Relaxed surfaces of CeNi2Zn3 (P6/mmm)

Miller indices refer to the conventional cell with roughly a = 8.9 Å, c = 4.1 Å. A slab's termination, or an adsorbate's site, needn't be the most stable one. Unless it was free, the lattice is the bulk crystal's, which may come from another functional.

A (10-10) slab with N added as an adsorbate (Ce12NNi24Zn36, net moment 0.8 μB), relaxed in RPBE with the first 58 atoms held:
73
Lattice="8.4973 0 0 0 9.0047 0 0 0 31.177" pbc="T T F"
Zn 0 2.348 6.56
Zn 4.249 2.348 6.56
Ce 2.124 4.549 7.862
Ce 6.373 4.549 7.862
Ni 0 8.986 7.99
Ni 4.249 8.986 7.99
Zn 2.124 1.315 8.12
Zn 6.373 1.315 8.12
Zn 2.124 7.709 8.158
Zn 6.373 7.709 8.158
Ni 0 6.555 8.921
Ni 4.249 6.555 8.921
Ni 0 2.464 8.986
Ni 4.249 2.464 8.986
Zn 2.124 2.679 10.424
Zn 6.373 2.679 10.424
Zn 0 4.5 10.392
Zn 4.249 4.5 10.392
Zn 2.124 6.307 10.435
Zn 6.373 6.307 10.435
Ce 0 8.983 10.496
Ce 4.249 8.983 10.496
Ni 0 6.531 11.845
Ni 4.249 6.531 11.845
Ni 0 2.442 11.862
Ni 4.249 2.442 11.862
Zn 2.124 1.321 12.732
Zn 6.373 1.321 12.732
Zn 2.124 7.653 12.738
Zn 6.373 7.653 12.738
Ce 2.124 4.481 13.039
Ce 6.373 4.481 13.039
Ni 0 8.992 13.213
Ni 4.249 8.992 13.213
Zn 0 6.735 14.326
Zn 4.249 6.735 14.326
Zn 0 2.232 14.351
Zn 4.249 2.232 14.351
Ni 0 4.49 15.464
Ni 4.249 4.49 15.464
Ce 2.124 8.983 15.638
Ce 6.373 8.983 15.638
Zn 2.124 3.151 15.939
Zn 6.373 3.151 15.939
Zn 2.124 5.823 15.945
Zn 6.373 5.823 15.945
Ni 0 2.028 16.832
Ni 4.249 2.028 16.832
Ni 0 6.945 16.815
Ni 4.249 6.945 16.815
Zn 2.124 1.804 18.241
Zn 6.373 1.804 18.241
Ce 0 4.48 18.181
Ce 4.249 4.48 18.181
Zn 2.124 7.181 18.253
Zn 6.373 7.181 18.253
Zn 0 9.002 18.285
Zn 4.249 9.002 18.285
Ni 4.249 2.078 19.707
Ni 4.25 6.949 19.679
Ni 0 2.033 19.822
Ni -0.001 7.025 19.846
N 0 0.035 20.468
Zn 2.122 3.207 20.499
Zn 6.376 3.207 20.5
Zn 2.127 5.812 20.541
Zn 6.372 5.813 20.544
Ni 0 4.486 20.666
Ni 4.249 4.464 20.702
Ce 2.122 0.048 20.935
Ce 6.376 0.048 20.934
Zn 4.246 6.748 22.115
Zn 0.014 6.533 22.284

A (10-10) slab with N added as an adsorbate (Ce12NNi24Zn36, net moment 0.8 μB), relaxed in RPBE with the first 58 atoms held:
73
Lattice="8.4973 0 0 0 9.0047 0 0 0 31.177" pbc="T T F"
Zn 0 2.348 6.56
Zn 4.249 2.348 6.56
Ce 2.124 4.549 7.862
Ce 6.373 4.549 7.862
Ni 0 8.986 7.99
Ni 4.249 8.986 7.99
Zn 2.124 1.315 8.12
Zn 6.373 1.315 8.12
Zn 2.124 7.709 8.158
Zn 6.373 7.709 8.158
Ni 0 6.555 8.921
Ni 4.249 6.555 8.921
Ni 0 2.464 8.986
Ni 4.249 2.464 8.986
Zn 2.124 2.679 10.424
Zn 6.373 2.679 10.424
Zn 0 4.5 10.392
Zn 4.249 4.5 10.392
Zn 2.124 6.307 10.435
Zn 6.373 6.307 10.435
Ce 0 8.983 10.496
Ce 4.249 8.983 10.496
Ni 0 6.531 11.845
Ni 4.249 6.531 11.845
Ni 0 2.442 11.862
Ni 4.249 2.442 11.862
Zn 2.124 1.321 12.732
Zn 6.373 1.321 12.732
Zn 2.124 7.653 12.738
Zn 6.373 7.653 12.738
Ce 2.124 4.481 13.039
Ce 6.373 4.481 13.039
Ni 0 8.992 13.213
Ni 4.249 8.992 13.213
Zn 0 6.735 14.326
Zn 4.249 6.735 14.326
Zn 0 2.232 14.351
Zn 4.249 2.232 14.351
Ni 0 4.49 15.464
Ni 4.249 4.49 15.464
Ce 2.124 8.983 15.638
Ce 6.373 8.983 15.638
Zn 2.124 3.151 15.939
Zn 6.373 3.151 15.939
Zn 2.124 5.823 15.945
Zn 6.373 5.823 15.945
Ni 0 2.028 16.832
Ni 4.249 2.028 16.832
Ni 0 6.945 16.815
Ni 4.249 6.945 16.815
Zn 2.124 1.804 18.241
Zn 6.373 1.804 18.241
Ce 0 4.48 18.181
Ce 4.249 4.48 18.181
Zn 2.124 7.181 18.253
Zn 6.373 7.181 18.253
Zn 0 9.002 18.285
Zn 4.249 9.002 18.285
Ni 4.249 6.794 19.514
Ni 0 2.123 19.643
Ni 0 6.905 19.609
Ni 4.249 2.138 19.669
Zn 2.118 3.215 20.491
Zn 6.379 3.215 20.491
Zn 2.103 5.809 20.574
Zn 6.395 5.809 20.574
Ni 0 4.466 20.702
Ni 4.249 4.449 20.801
Ce 2.362 0.072 21.009
Ce 6.137 0.072 21.009
N 4.25 8.596 21.917
Zn 4.249 6.609 21.984
Zn 0 6.882 22.021
